Relaxed structures: P-6m2 NbN(10-12) on Fm-3m TiC(100)

1 cell of NbN(10-12) on 2 of TiC(100), with [1-210] along [011]; the film is strained by +4.4% and +3.8% in the plane and −1.8% along its normal. The learned potential PET-MAD placed the film on the substrate, for up to three pairs of terminations. DFT then relaxed up to 6 Å on each side of the interface, with the rest of the substrate held and the rest of the film rigid, and the same atoms of each slab alone.

The interface (12 C, 10 N, 10 Nb and 12 Ti atoms), relaxed in r2SCAN+rVV10:
44
Lattice="3.0589 0 0 0 6.1178 0 0 0 38.4" pbc="T T F"
C 3.058 0 7.095
C 3.058 3.059 7.095
Ti 1.528 1.53 7.196
Ti 1.528 4.589 7.196
Ti 3.058 0.002 9.285
C 1.528 1.529 9.269
Ti 3.058 3.061 9.285
C 1.528 4.588 9.269
Ti 1.528 1.532 11.43
C 3.059 3.058 11.422
Ti 1.528 4.591 11.43
C 3.059 6.117 11.422
Ti 3.058 0.021 13.578
C 1.529 1.523 13.589
Ti 3.058 3.036 13.573
C 1.529 4.595 13.598
Ti 1.529 4.602 15.622
C 3.058 3.094 15.744
Ti 1.529 1.492 15.763
C 3.058 6.074 15.845
C 1.529 1.543 17.846
Ti 0 3.141 17.777
Ti 3.058 0.105 18.147
C 1.529 4.433 18.928
Nb 1.529 2.168 19.82
N 0 0.641 20.432
Nb 0 4.572 20.686
N 1.529 3.056 21.726
Nb 1.529 0.676 22.09
N 0 5.313 22.873
Nb 0 3.07 23.287
N 1.529 1.546 24.112
Nb 1.529 5.364 24.526
N 0.001 3.852 25.343
Nb 3.058 1.563 25.748
N 1.529 0.079 26.535
Nb 1.528 3.867 26.994
N 3.059 2.371 27.835
Nb 3.058 0.102 28.178
N 1.53 4.751 28.916
Nb 1.531 2.315 29.569
N 3.055 0.856 30.152
Nb 3.055 4.768 30.615
N 1.527 3.76 31.301

The strained slab of P-6m2 NbN(10-12) alone (10 N and 10 Nb atoms), relaxed in r2SCAN+rVV10:
20
Lattice="3.0589 0 0 0 6.1178 0 0 0 25.6" pbc="T T F"
Nb 1.528 2.282 7.015
N 0 0.788 7.806
Nb 0 4.579 8.077
N 1.529 3.031 8.938
Nb 1.529 0.757 9.343
N 0 5.337 10.161
Nb 3.058 3.095 10.568
N 1.529 1.574 11.39
Nb 1.529 5.39 11.799
N 0 3.879 12.62
Nb 3.058 1.591 13.026
N 1.529 0.106 13.812
Nb 1.528 3.895 14.271
N 3.058 2.399 15.113
Nb 3.057 0.129 15.456
N 1.529 4.779 16.194
Nb 1.531 2.343 16.846
N 3.054 0.884 17.43
Nb 3.054 4.795 17.893
N 1.527 3.787 18.579

The interface (12 C, 10 N, 10 Nb and 12 Ti atoms), relaxed in r2SCAN+rVV10:
44
Lattice="3.0589 0 0 0 6.1178 0 0 0 38.4" pbc="T T F"
C 3.058 0 7.365
C 3.058 3.059 7.365
Ti 1.528 1.53 7.466
Ti 1.528 4.589 7.466
C 1.528 1.529 9.539
C 1.528 4.588 9.539
Ti 3.058 0.002 9.555
Ti 3.058 3.061 9.555
Ti 1.528 1.532 11.7
C 3.059 3.058 11.692
Ti 1.528 4.591 11.7
C 3.059 6.117 11.692
Ti 3.058 0.011 13.852
C 1.528 1.531 13.851
Ti 3.058 3.064 13.854
C 1.528 4.594 13.874
Ti 1.528 1.547 15.983
C 3.057 3.089 16.013
Ti 1.528 4.587 15.992
C 3.057 0.001 16.051
Ti 3.057 0.076 18.099
C 1.527 1.554 18.104
Ti 3.057 3.114 18.102
C 1.527 4.637 18.357
N 1.527 3.94 19.629
Nb 1.527 1.756 20.169
N 3.056 0.291 20.905
Nb 3.056 4.14 21.228
N 1.526 2.652 22.147
Nb 1.526 0.313 22.522
N 3.055 4.923 23.324
Nb 3.056 2.671 23.74
N 1.526 1.15 24.564
Nb 1.526 4.964 24.97
N 3.057 3.459 25.794
Nb 3.055 1.177 26.195
N 1.526 5.792 26.994
Nb 1.525 3.472 27.454
N 3.055 1.996 28.267
Nb 3.055 5.806 28.641
N 1.525 4.297 29.46
Nb 1.526 1.95 29.967
N 3.055 0.521 30.61
Nb 0 4.642 31.052

The strained slab of P-6m2 NbN(10-12) alone (10 N and 10 Nb atoms), relaxed in r2SCAN+rVV10:
20
Lattice="3.0589 0 0 0 6.1178 0 0 0 25.6" pbc="T T F"
N 1.521 3.814 7.2
Nb 1.521 1.928 7.531
N 3.05 0.455 8.366
Nb 3.05 4.191 8.57
N 1.521 2.627 9.523
Nb 1.521 0.379 9.883
N 3.05 4.964 10.695
Nb 3.05 2.705 11.102
N 1.521 1.188 11.935
Nb 1.52 5.006 12.327
N 3.051 3.5 13.151
Nb 3.05 1.218 13.552
N 1.52 5.833 14.351
Nb 1.52 3.513 14.811
N 3.05 2.037 15.624
Nb 3.05 5.847 15.998
N 1.519 4.339 16.817
Nb 1.521 1.992 17.324
N 3.05 0.562 17.967
Nb 3.054 4.684 18.409
